Relaxed structures from a DFT study of interstitial H in amorphous In-Ga-Zn oxide (In:Ga:Zn = 5:1:3)

They can include metastable forms and reference structures, such as a clean host or a free molecule. Learned potentials proposed many of the starting structures, and made any amorphous part.

A periodic cell (Ga8HIn40O96Zn24, charge -1), relaxed in HSE06:
169
Lattice="12.9704 0 0 0 12.9704 0 0 0 12.9704" pbc="T T T"
O 7.435 11.435 0.046
O 10.822 7.048 0.055
O 10.379 2.813 0.251
O 0.289 4.508 0.262
In 11.125 4.942 0.549
O 10.495 10.18 0.531
Zn 12.163 11.261 0.471
Zn 4.116 4.353 0.91
O 11.089 12.889 1.015
O 2.292 0.684 1.136
O 7.528 1.616 1.087
In 1.186 2.717 1.097
In 7.431 4.41 1.135
O 2.951 5.982 1.054
O 5.877 8.924 1.119
Zn 4.328 0.668 1.155
In 4.055 7.795 1.159
In 2.803 11.096 1.289
O 4.737 11.747 1.513
Zn 7.537 7.906 1.625
Zn 9.318 2.189 1.74
O 2.588 9.102 1.661
O 0.699 11.238 1.768
In 6.565 10.761 1.871
In 0.527 9.04 2.127
Ga 10.153 9.883 2.238
O 7.347 6.169 2.293
O 10.508 5.362 2.523
O 12.96 1.824 2.643
O 4.792 4.168 2.693
O 8.415 9.362 2.659
O 8.139 3.481 2.79
O 0.567 7.042 2.775
In 11.429 0.308 2.929
O 4.879 1.27 2.944
O 1.951 3.838 2.886
In 1.438 0.175 3.048
Zn 6.891 1.607 2.957
In 2.281 5.918 3.108
O 11.496 8.903 3.071
O 6.998 12.42 3.052
O 4.273 7.075 3.178
Zn 5.719 5.715 3.364
O 10.348 11.338 3.407
O 9.754 1.33 3.468
O 2.937 11.785 3.489
In 3.685 2.783 3.761
In 11.72 6.562 3.757
In 4.928 12.317 3.9
In 8.854 5.095 3.987
O 5.542 10.282 4.05
In 8.65 12.444 4.212
O 0.833 9.694 4.349
O 12.801 12.465 4.259
In 0.497 3.002 4.432
O 2.118 1.564 4.47
O 12.363 4.723 4.676
In 4.803 8.425 4.687
In 8.642 8.869 4.725
In 11.89 10.482 4.739
O 6.834 5.128 4.816
O 9.71 6.922 4.845
O 7.29 1.422 4.973
O 6.854 8.005 5.023
Zn 2.27 10.911 5.042
O 2.167 6.302 5.19
O 8.055 10.797 5.492
In 9.96 1.962 5.612
O 4.507 3.1 5.647
In 1.344 8.141 5.596
O 12.438 7.207 5.744
O 10.007 12.86 5.707
O 12.074 2.019 5.833
In 6.643 3.276 5.845
O 8.942 3.731 5.769
O 3.28 9.384 5.778
O 10.317 9.513 5.9
Zn 6.201 10.642 6.037
O 5.181 12.42 6.03
In 0.053 0.25 6.279
O 1.501 3.652 6.257
In 6.72 6.501 6.449
O 4.72 7.095 6.365
Zn 10.718 7.661 6.537
O 1.929 12.184 6.504
In 0.141 5.261 6.552
Zn 6.813 0.441 6.681
O 12.307 11.271 6.687
Ga 3.118 3.073 6.851
Zn 3.198 6.097 6.889
In 9.655 11.273 6.974
Zn 3.73 12.7 7.438
O 6.76 4.691 7.507
O 1.434 8.941 7.532
O 6.859 2.096 7.74
O 9.822 1.896 7.834
O 5.745 9.909 7.817
O 3.007 1.588 7.907
Zn 8.504 3.436 7.883
In 3.661 9.268 7.907
O 7.928 12.262 7.852
O 3.53 4.505 8.018
O 1.35 6.261 8.023
O 7.74 7.397 8.037
In 0.972 10.945 7.978
O 11.866 4.544 8.112
O 0.16 0.929 8.398
O 10.944 7.663 8.406
In 11.713 2.522 8.501
O 10.55 11.93 8.679
Zn 5.263 4.58 8.753
O 2.954 11.088 8.766
Zn 6.263 8.285 8.904
O 4.35 7.664 9.034
O 5.018 12.772 9.037
In 0.514 7.964 9.145
Ga 1.691 1.634 9.18
Zn 1.971 4.879 9.283
In 6.692 11.326 9.306
In 9.254 0.427 9.395
Zn 6.013 1.447 9.367
O 9.219 4.461 9.351
Zn 7.888 5.936 9.359
Zn 9.492 8.604 9.491
In 10.993 5.841 9.576
O 0.991 3.254 9.747
O 0.18 10.166 9.715
O 8.21 10.017 10.063
O 6.262 5.327 10.195
O 7.364 0.235 10.342
O 4.933 2.872 10.328
In 11.497 11.229 10.323
O 10.696 1.882 10.372
O 2.114 8.525 10.413
O 9.277 6.894 10.459
H 6.645 7.898 10.493
Ga 3.481 7.352 10.639
In 3.824 11.899 10.562
O 2.576 0.894 10.687
O 12.467 7.056 10.663
O 2.661 5.713 10.876
O 5.413 10.606 10.852
O 10.687 9.39 10.999
In 9.492 3.494 11.259
Ga 6.243 3.882 11.27
O 11.309 4.572 11.293
O 9.911 12.384 11.318
O 7.611 2.684 11.402
Zn 12.92 3.503 11.396
Zn 1.338 9.909 11.48
Ga 3.774 2.097 11.556
O 12.67 12.19 11.756
In 6.174 8.988 11.886
Ga 11.796 8.215 11.974
In 9.04 10.526 12.019
O 4.453 7.799 12.113
O 2.499 11.373 12.12
Zn 1.366 0.161 12.229
In 11.258 0.935 12.24
O 4.928 0.837 12.3
Ga 9.134 6.914 12.26
In 7.098 0.546 12.38
O 0.229 1.839 12.379
Zn 1.826 5.445 12.539
O 8.846 5.134 12.735
O 8.12 8.363 12.743
O 2.953 3.183 12.804
O 5.784 4.387 12.946
O 0.116 9.166 12.88

A periodic cell (Ga8HIn40O96Zn24, charge +1), relaxed in r2SCAN:
169
Lattice="12.9704 0 0 0 12.9704 0 0 0 12.9704" pbc="T T T"
O 5.791 4.297 0.06
O 10.797 7.037 0.051
O 0.323 4.513 0.212
O 10.387 2.776 0.251
Zn 12.166 11.199 0.429
In 11.171 4.926 0.532
O 10.495 10.063 0.483
Zn 4.107 4.382 0.916
O 2.974 6.027 0.979
O 10.995 12.783 0.965
O 2.308 0.673 1.119
Zn 4.345 0.746 1.146
O 7.555 1.776 1.082
In 1.155 2.711 1.102
In 4.1 7.816 1.136
O 5.916 8.955 1.117
In 7.502 4.293 1.158
In 2.815 11.158 1.243
O 2.594 9.136 1.477
O 4.768 11.817 1.473
Zn 7.519 7.85 1.624
O 0.681 11.243 1.749
Zn 9.399 2.203 1.787
In 6.567 10.774 1.915
In 0.575 9.009 2.096
Ga 10.18 9.783 2.211
O 7.372 6.108 2.299
O 10.523 5.334 2.5
O 12.912 1.762 2.636
O 8.416 9.313 2.627
O 4.449 4.425 2.825
O 0.688 7.022 2.806
In 11.434 0.202 2.875
O 4.925 1.382 2.922
O 8.144 3.45 2.911
O 1.837 3.78 2.88
In 1.417 0.154 3.037
Zn 6.961 1.646 3.004
O 11.53 8.813 3.038
O 7.036 12.506 3.003
In 2.419 5.833 3.075
O 4.342 7.167 3.164
O 9.786 1.29 3.45
Zn 5.74 5.747 3.366
O 10.363 11.251 3.37
O 2.96 11.789 3.451
In 11.787 6.524 3.709
In 3.613 2.779 3.791
In 4.931 12.395 3.862
In 8.866 5.108 4.028
O 5.604 10.354 3.994
In 8.687 12.408 4.182
O 0.874 9.688 4.296
O 12.795 12.42 4.275
In 0.441 2.958 4.446
O 2.087 1.515 4.501
O 12.292 4.677 4.704
In 4.826 8.504 4.668
In 8.662 8.834 4.703
In 11.917 10.418 4.727
O 9.722 6.907 4.843
O 6.791 5.187 4.874
O 7.401 1.428 5.026
Zn 2.265 10.943 5.007
O 6.835 8.052 5.108
O 2.277 6.269 5.16
In 1.412 8.112 5.52
O 8.086 10.78 5.456
In 9.9 1.933 5.582
O 4.531 3.061 5.652
O 12.498 7.191 5.702
O 3.302 9.445 5.712
O 10.081 12.813 5.671
O 8.922 3.749 5.826
O 12.041 2.016 5.949
In 6.647 3.313 5.878
O 10.341 9.449 5.88
Zn 6.233 10.723 5.98
O 5.193 12.481 6
O 1.529 3.644 6.232
In 0.017 0.194 6.292
In 6.692 6.561 6.526
Zn 10.76 7.595 6.491
O 1.932 12.165 6.5
In 0.145 5.239 6.551
O 4.671 7.292 6.598
Zn 6.836 0.469 6.684
O 12.315 11.187 6.711
Zn 3.214 6.043 6.836
Ga 3.135 3.053 6.856
In 9.683 11.224 6.925
Zn 3.716 12.696 7.368
O 1.549 8.846 7.517
O 6.768 4.78 7.602
O 9.775 1.816 7.804
O 6.838 2.128 7.758
In 3.769 9.148 7.83
O 5.79 10.025 7.758
O 7.918 12.239 7.843
O 3.017 1.568 7.913
Zn 8.526 3.388 7.886
O 3.573 4.508 7.995
O 1.38 6.205 8.031
In 1.023 10.848 7.954
O 11.882 4.487 8.1
O 7.922 7.458 8.09
O 0.153 0.861 8.426
In 11.697 2.455 8.39
O 11.037 7.559 8.354
O 3.008 11.005 8.728
O 10.466 11.804 8.693
Zn 5.252 4.593 8.838
Zn 6.515 8.489 8.821
O 4.969 12.801 9.038
In 0.559 7.894 9.14
Ga 1.673 1.628 9.16
O 9.238 4.401 9.337
Zn 2.021 4.85 9.282
Zn 7.887 5.841 9.322
O 4.714 7.987 9.329
In 6.592 11.408 9.27
In 9.233 0.392 9.377
Zn 5.979 1.494 9.377
Zn 9.533 8.39 9.377
In 11.035 5.761 9.571
O 0.204 10.074 9.717
O 1.036 3.255 9.754
O 7.561 9.656 10.229
O 7.314 0.209 10.337
O 10.663 1.815 10.349
O 4.92 2.939 10.316
O 6.256 5.415 10.273
In 11.513 11.168 10.292
O 2.182 8.417 10.446
O 9.264 6.797 10.452
In 3.639 11.986 10.479
O 2.555 0.927 10.697
O 12.44 7.059 10.674
Ga 3.619 7.32 10.665
O 2.832 5.657 10.839
O 10.5 9.356 10.883
In 9.501 3.445 11.248
O 5.308 10.847 11.222
O 7.575 2.678 11.332
Ga 6.231 3.931 11.311
O 11.325 4.522 11.293
O 9.842 12.293 11.28
Zn 12.946 3.473 11.373
Zn 1.374 9.812 11.48
Ga 3.756 2.154 11.551
O 12.624 12.185 11.722
Ga 11.715 8.226 11.943
In 6.255 8.98 11.885
H 5.779 11.359 11.92
O 4.692 7.681 12.105
In 9.009 10.501 12.06
O 2.419 11.377 12.076
Zn 1.318 0.157 12.239
In 11.232 0.894 12.223
O 4.944 0.919 12.294
Ga 9.125 6.829 12.254
In 7.118 0.698 12.369
O 0.207 1.815 12.385
Zn 1.887 5.389 12.465
O 8.843 5.057 12.719
O 8.097 8.277 12.715
O 2.93 3.228 12.802
O 0.048 9.2 12.821
O 7.332 11.44 12.941

A periodic cell (Ga8HIn40O96Zn24, charge +1), relaxed in HSE06:
169
Lattice="12.9704 0 0 0 12.9704 0 0 0 12.9704" pbc="T T T"
O 10.817 6.998 0.036
O 10.393 2.754 0.23
O 0.334 4.503 0.242
Zn 12.183 11.21 0.431
In 11.179 4.911 0.55
O 10.523 10.079 0.526
Zn 4.141 4.327 0.941
O 3.014 5.976 1.039
O 11.072 12.81 0.98
O 2.3 0.708 1.123
O 7.547 1.738 1.06
In 1.183 2.71 1.098
Zn 4.329 0.638 1.151
In 7.423 4.32 1.18
In 4.103 7.765 1.157
In 2.812 11.07 1.243
O 5.904 8.806 1.317
O 4.759 11.702 1.369
O 2.585 9.063 1.547
Zn 7.586 7.812 1.677
O 0.716 11.212 1.736
Zn 9.386 2.225 1.775
In 6.528 10.674 1.996
In 0.54 9.014 2.095
Ga 10.182 9.816 2.246
O 7.421 6.08 2.371
O 10.539 5.313 2.517
O 0 1.806 2.645
O 4.905 4.097 2.677
O 0.588 7.023 2.75
O 8.449 9.303 2.681
In 11.466 0.255 2.883
O 4.911 1.254 2.928
O 8.152 3.433 2.865
O 2.002 3.823 2.87
In 1.468 0.17 3.034
Zn 6.916 1.629 2.975
O 7.027 12.436 2.994
In 2.289 5.904 3.078
O 11.53 8.855 3.069
O 4.292 7.037 3.211
O 9.796 1.291 3.437
Zn 5.733 5.683 3.385
O 10.377 11.297 3.381
O 2.983 11.777 3.434
In 3.715 2.771 3.749
In 11.749 6.522 3.737
In 4.946 12.354 3.915
In 8.843 5.111 3.986
O 5.561 10.31 4.029
In 8.682 12.422 4.162
O 12.829 12.445 4.245
O 0.85 9.684 4.322
In 0.518 2.975 4.437
O 2.151 1.55 4.461
O 12.393 4.696 4.675
In 4.809 8.432 4.665
In 8.667 8.843 4.735
In 11.909 10.458 4.725
O 9.716 6.906 4.833
O 6.816 5.195 4.896
O 7.344 1.419 4.984
Zn 2.273 10.919 4.986
O 2.214 6.304 5.153
O 6.837 8.098 5.155
O 8.082 10.803 5.464
In 9.945 1.941 5.561
O 4.546 3.106 5.63
In 1.363 8.128 5.56
O 12.474 7.173 5.722
O 3.293 9.406 5.708
O 10.03 12.837 5.674
In 6.671 3.308 5.845
O 8.938 3.72 5.784
O 12.067 2.008 5.865
O 10.339 9.483 5.891
Zn 6.237 10.665 6.01
O 5.202 12.449 6.017
O 1.544 3.653 6.233
In 0.049 0.225 6.271
In 6.708 6.573 6.531
O 4.684 7.239 6.535
Zn 10.747 7.615 6.498
O 1.925 12.164 6.475
In 0.154 5.229 6.56
Zn 6.848 0.456 6.668
O 12.311 11.247 6.691
Ga 3.154 3.064 6.83
Zn 3.197 6.051 6.81
In 9.659 11.255 6.923
Zn 3.708 12.697 7.354
O 1.527 8.865 7.523
O 6.82 4.772 7.574
O 6.834 2.128 7.717
O 9.782 1.806 7.798
In 3.757 9.169 7.81
O 5.759 10.026 7.796
O 3.021 1.586 7.892
Zn 8.533 3.384 7.865
In 0.993 10.856 7.929
O 7.901 12.239 7.888
O 3.578 4.519 7.972
O 1.379 6.22 8.03
O 11.912 4.466 8.115
O 7.862 7.469 8.12
O 0.16 0.948 8.398
In 11.654 2.458 8.424
O 10.95 7.533 8.358
O 2.971 11.019 8.691
O 10.451 11.797 8.696
Zn 5.27 4.664 8.752
Zn 6.457 8.484 8.917
O 4.951 12.804 9.032
Ga 1.685 1.684 9.146
In 0.612 7.904 9.166
O 4.63 7.915 9.233
Zn 5.91 1.518 9.298
O 9.266 4.387 9.324
Zn 2.082 4.904 9.307
Zn 7.917 5.834 9.3
In 6.568 11.411 9.306
In 9.223 0.375 9.386
Zn 9.476 8.363 9.403
In 11.045 5.763 9.562
O 0.179 10.093 9.688
O 1.132 3.299 9.816
O 6.233 5.487 10.196
O 7.508 9.654 10.243
O 4.91 2.957 10.311
In 11.485 11.149 10.293
O 7.3 0.256 10.354
O 10.627 1.802 10.36
In 3.572 11.984 10.431
O 9.274 6.755 10.475
O 2.183 8.481 10.453
O 12.444 7.07 10.638
O 2.554 0.935 10.677
Ga 3.635 7.408 10.692
O 2.844 5.747 10.875
O 10.494 9.338 10.905
Ga 6.186 4.035 11.249
O 5.247 10.928 11.179
O 7.558 2.811 11.278
In 9.521 3.475 11.256
O 11.344 4.524 11.289
O 9.826 12.264 11.294
Zn 12.967 3.48 11.388
Ga 3.726 2.182 11.531
Zn 1.332 9.85 11.477
O 12.607 12.179 11.7
Ga 11.722 8.195 11.938
H 5.588 11.46 11.918
O 4.676 7.896 12.113
In 6.313 9.154 12.079
In 9.059 10.467 12.097
O 2.402 11.395 12.078
Zn 1.309 0.158 12.242
In 11.235 0.89 12.222
O 4.921 0.997 12.326
In 7.035 0.982 12.252
Ga 9.126 6.778 12.273
O 0.205 1.812 12.388
Zn 1.935 5.358 12.496
O 2.916 3.266 12.777
O 8.861 5.017 12.775
O 8.091 8.178 12.766
O 0.041 9.18 12.817
O 5.797 4.425 12.957
O 7.263 10.953 12.964

A periodic cell (Ga8HIn40O96Zn24, charge +1), relaxed in r2SCAN:
169
Lattice="12.9704 0 0 0 12.9704 0 0 0 12.9704" pbc="T T T"
O 10.796 7.068 0.042
O 5.781 4.253 0.074
O 10.369 2.798 0.226
O 0.31 4.518 0.192
Zn 12.374 10.97 0.337
In 11.136 4.929 0.519
O 10.466 10.508 0.6
Zn 4.093 4.359 0.915
H 10.296 12.169 0.896
O 2.966 6.011 0.973
O 10.596 0.126 1.064
O 2.303 0.646 1.109
Zn 4.351 0.72 1.138
O 7.538 1.596 1.06
In 1.145 2.71 1.084
In 7.505 4.347 1.139
In 4.108 7.783 1.122
O 5.902 8.94 1.245
In 2.848 11.136 1.258
O 2.601 9.116 1.484
O 4.796 11.8 1.503
Zn 7.534 7.856 1.626
Zn 9.348 2.097 1.715
O 0.679 11.219 1.766
In 6.597 10.753 1.995
In 0.617 8.967 2.169
Ga 10.194 9.825 2.24
O 7.358 6.119 2.305
O 10.496 5.33 2.493
O 12.886 1.708 2.596
O 8.454 9.313 2.636
O 8.098 3.413 2.846
O 4.407 4.431 2.835
O 0.666 6.977 2.816
O 4.91 1.373 2.912
O 1.806 3.757 2.864
In 1.418 0.134 3.024
In 11.411 0.228 3.001
Zn 6.944 1.638 2.981
O 11.543 8.838 3.009
O 7.038 12.493 3.038
In 2.418 5.811 3.083
O 4.304 7.152 3.165
Zn 5.72 5.75 3.376
O 10.373 11.303 3.396
O 9.771 1.338 3.493
O 2.955 11.767 3.451
In 11.764 6.493 3.731
In 3.601 2.766 3.788
In 4.923 12.396 3.877
In 8.843 5.077 4.014
O 5.602 10.353 4.027
O 0.879 9.662 4.316
O 12.823 12.397 4.295
In 8.659 12.451 4.255
In 0.436 2.943 4.437
O 2.071 1.502 4.476
O 12.28 4.654 4.708
In 4.825 8.492 4.66
In 8.665 8.812 4.718
O 9.738 6.887 4.836
In 11.931 10.413 4.753
O 6.783 5.154 4.854
O 7.381 1.407 5.027
O 6.844 7.992 5.031
Zn 2.276 10.933 5.026
O 2.225 6.221 5.176
O 8.097 10.765 5.467
In 9.911 1.95 5.609
O 4.516 3.028 5.649
In 1.423 8.091 5.553
O 12.491 7.183 5.722
O 3.294 9.425 5.722
O 10.106 12.817 5.7
O 8.911 3.751 5.809
O 12.054 1.999 5.927
In 6.628 3.294 5.878
O 10.354 9.447 5.872
Zn 6.235 10.71 5.986
O 5.185 12.47 6.003
O 1.523 3.617 6.223
In 0.029 0.192 6.32
In 0.171 5.23 6.542
In 6.67 6.548 6.516
O 4.663 7.252 6.5
Zn 10.755 7.591 6.514
O 1.933 12.169 6.499
Zn 6.809 0.458 6.704
O 12.327 11.181 6.738
Zn 3.228 6.03 6.837
Ga 3.129 3.04 6.862
In 9.693 11.211 6.945
Zn 3.716 12.687 7.4
O 1.551 8.849 7.532
O 6.739 4.748 7.579
O 5.805 9.974 7.73
O 9.778 1.844 7.809
O 6.853 2.117 7.76
O 7.936 12.24 7.835
O 2.986 1.561 7.913
Zn 8.496 3.406 7.886
In 3.794 9.157 7.852
O 3.575 4.491 7.996
O 1.408 6.189 8.031
In 1.044 10.853 7.974
O 11.876 4.509 8.088
O 7.834 7.419 8.079
O 0.133 0.871 8.45
In 11.695 2.481 8.405
O 10.929 7.62 8.383
O 3.017 11.017 8.72
O 10.485 11.803 8.716
Zn 5.248 4.614 8.842
Zn 6.501 8.494 8.927
O 4.984 12.835 8.998
Ga 1.667 1.622 9.179
O 4.705 7.797 9.197
In 0.648 7.874 9.154
O 9.214 4.427 9.329
Zn 2.061 4.853 9.309
Zn 7.862 5.87 9.339
In 6.601 11.377 9.252
In 9.232 0.39 9.368
Zn 5.985 1.494 9.378
Zn 9.431 8.48 9.398
In 10.991 5.793 9.535
O 1.046 3.262 9.768
O 0.254 10.094 9.769
O 7.836 9.66 10.095
O 7.331 0.19 10.328
O 10.652 1.833 10.331
O 4.905 2.916 10.327
O 6.253 5.382 10.292
In 11.544 11.174 10.311
O 2.253 8.397 10.447
O 9.257 6.838 10.452
In 3.751 11.944 10.51
O 12.505 6.989 10.628
O 2.544 0.886 10.697
Ga 3.721 7.32 10.679
O 5.312 10.623 10.776
O 2.879 5.668 10.862
O 10.617 9.348 10.977
In 9.472 3.465 11.233
Ga 6.221 3.891 11.317
O 11.298 4.546 11.271
O 9.868 12.296 11.307
O 7.571 2.655 11.352
Zn 12.927 3.506 11.361
Ga 3.741 2.116 11.543
Zn 1.471 9.785 11.469
O 12.592 12.206 11.832
Ga 11.795 8.133 11.887
In 9.035 10.426 11.981
O 4.756 7.805 12.109
In 6.214 9.332 12.069
O 2.448 11.36 12.098
Zn 1.349 0.157 12.239
In 11.226 0.93 12.182
Ga 9.103 6.889 12.246
In 7.06 0.552 12.35
O 4.9 0.838 12.264
O 0.186 1.817 12.373
Zn 1.88 5.397 12.451
O 8.839 5.108 12.709
O 8.099 8.359 12.724
O 2.927 3.191 12.806
O 0.088 9.13 12.813
O 7.324 11.233 12.931

A periodic cell (Ga8HIn40O96Zn24, charge +1), relaxed in HSE06:
169
Lattice="12.9704 0 0 0 12.9704 0 0 0 12.9704" pbc="T T T"
O 10.814 7.056 0.023
O 5.799 4.254 0.084
O 10.378 2.798 0.212
O 0.311 4.513 0.191
Zn 12.371 10.973 0.337
In 11.14 4.926 0.511
O 10.457 10.523 0.61
Zn 4.104 4.361 0.921
H 10.338 12.175 0.908
O 2.986 6.024 0.987
O 10.669 0.118 1.065
O 2.289 0.645 1.118
Zn 4.335 0.703 1.15
O 7.572 1.476 1.084
In 1.149 2.71 1.083
In 7.51 4.434 1.139
In 4.112 7.804 1.129
O 5.903 8.954 1.239
In 2.829 11.129 1.263
O 2.592 9.114 1.487
O 4.767 11.784 1.51
Zn 7.545 7.894 1.628
Zn 9.336 2.103 1.696
O 0.688 11.2 1.765
In 6.568 10.763 1.989
In 0.617 8.97 2.187
O 7.354 6.158 2.31
Ga 10.202 9.852 2.252
O 10.522 5.321 2.49
O 12.905 1.718 2.6
O 8.472 9.328 2.653
O 8.106 3.433 2.79
O 4.412 4.433 2.842
O 0.662 6.98 2.818
O 4.897 1.358 2.923
O 1.819 3.767 2.854
In 1.427 0.147 3.031
In 11.42 0.261 3.014
Zn 6.936 1.618 2.968
O 11.558 8.875 3.007
In 2.422 5.82 3.081
O 7.015 12.456 3.074
O 4.316 7.165 3.164
Zn 5.723 5.755 3.386
O 10.383 11.33 3.401
O 9.763 1.333 3.489
O 2.946 11.775 3.462
In 11.78 6.469 3.738
In 3.613 2.771 3.786
In 4.913 12.385 3.888
In 8.86 5.062 4.008
O 5.573 10.338 4.037
In 8.662 12.443 4.236
O 0.868 9.649 4.344
O 12.829 12.405 4.282
In 0.454 2.955 4.426
O 2.081 1.522 4.465
O 12.297 4.65 4.719
In 4.829 8.475 4.678
In 8.669 8.811 4.716
In 11.932 10.435 4.749
O 6.813 5.149 4.847
O 9.745 6.885 4.806
O 7.346 1.429 5.006
Zn 2.28 10.914 5.027
O 6.855 8.008 5.062
O 2.248 6.251 5.155
O 8.102 10.765 5.463
In 9.936 1.946 5.602
O 4.515 3.046 5.643
In 1.409 8.08 5.569
O 12.496 7.154 5.732
O 3.293 9.402 5.736
O 10.06 12.827 5.703
O 8.931 3.729 5.785
O 12.066 1.971 5.858
In 6.63 3.292 5.864
O 10.357 9.465 5.857
Zn 6.238 10.707 5.98
O 5.184 12.469 5.999
O 1.533 3.635 6.21
In 0.056 0.204 6.311
In 6.678 6.537 6.511
O 4.684 7.228 6.49
Zn 10.758 7.602 6.495
O 1.929 12.158 6.503
In 0.16 5.209 6.561
Zn 6.814 0.463 6.687
O 12.33 11.213 6.726
Zn 3.234 6.021 6.82
Ga 3.129 3.045 6.854
In 9.675 11.222 6.932
Zn 3.714 12.693 7.394
O 1.541 8.845 7.537
O 6.75 4.731 7.551
O 5.79 9.989 7.734
O 9.789 1.828 7.808
O 6.847 2.116 7.752
In 3.788 9.181 7.846
O 7.92 12.234 7.842
O 2.976 1.568 7.902
Zn 8.5 3.393 7.873
O 3.586 4.486 7.991
O 1.406 6.183 8.026
In 1.026 10.84 7.961
O 11.882 4.484 8.107
O 7.785 7.397 8.097
O 0.134 0.921 8.431
In 11.668 2.474 8.445
O 10.839 7.58 8.362
O 2.991 11.009 8.719
O 10.453 11.763 8.718
Zn 5.274 4.573 8.823
Zn 6.47 8.501 8.918
O 4.969 12.822 9.007
Ga 1.674 1.639 9.181
O 4.663 7.826 9.194
In 0.703 7.862 9.173
O 9.216 4.406 9.33
Zn 2.09 4.859 9.314
Zn 7.863 5.852 9.345
In 6.59 11.379 9.259
In 9.23 0.368 9.365
Zn 5.978 1.476 9.365
Zn 9.391 8.461 9.407
In 10.978 5.792 9.525
O 1.086 3.271 9.799
O 0.237 10.102 9.752
O 7.803 9.657 10.114
O 7.336 0.195 10.328
O 10.641 1.818 10.335
O 4.917 2.896 10.341
O 6.255 5.345 10.284
In 11.527 11.159 10.309
O 9.249 6.819 10.46
O 2.245 8.416 10.478
In 3.731 11.92 10.496
O 12.481 7.016 10.585
O 2.552 0.883 10.692
Ga 3.717 7.348 10.694
O 5.309 10.641 10.786
O 2.858 5.709 10.874
O 10.597 9.351 10.985
In 9.48 3.464 11.239
Ga 6.225 3.873 11.329
O 11.299 4.545 11.259
O 9.869 12.287 11.303
O 7.59 2.66 11.399
Zn 12.932 3.506 11.369
Zn 1.439 9.811 11.47
Ga 3.745 2.104 11.553
O 12.584 12.198 11.814
Ga 11.791 8.138 11.87
In 9.036 10.433 11.998
O 4.757 7.833 12.116
In 6.222 9.348 12.067
O 2.449 11.367 12.099
Zn 1.345 0.157 12.233
In 11.232 0.924 12.177
Ga 9.118 6.897 12.247
In 7.056 0.563 12.339
O 4.916 0.861 12.293
O 0.182 1.813 12.381
Zn 1.887 5.417 12.479
O 8.86 5.119 12.717
O 8.105 8.355 12.724
O 2.938 3.181 12.819
O 0.071 9.134 12.802
O 7.316 11.208 12.93
